Relaxed crystal structures

Tl3In5Se8 (P422), relaxed in r2SCAN+rVV10:
{"group": "P422", "cell": {"a": 8.053, "c": 6.843}, "sites": [["Tl", "1a", 0, 0, 0], ["Tl", "1b", 0, 0, 0.5], ["Tl", "1c", 0.5, 0.5, 0], ["In", "1d", 0.5, 0.5, 0.5], ["In", "2e", 0.5, 0, 0], ["In", "2f", 0.5, 0, 0.5], ["Se", "8p", 0.1747, 0.3267, 0.7496]]}

Ba3In4O9 (R32), relaxed in r2SCAN+rVV10:
{"group": "R32", "cell": {"a": 5.887, "c": 24.382}, "sites": [["Ba", "3a", 0, 0, 0], ["Ba", "6c", 0, 0, 0.42], ["In", "6c", 0, 0, 0.1594], ["In", "6c", 0, 0, 0.2823], ["O", "9d", 0.4601, 0, 0], ["O", "18f", 0.0123, 0.5388, 0.4432]]}
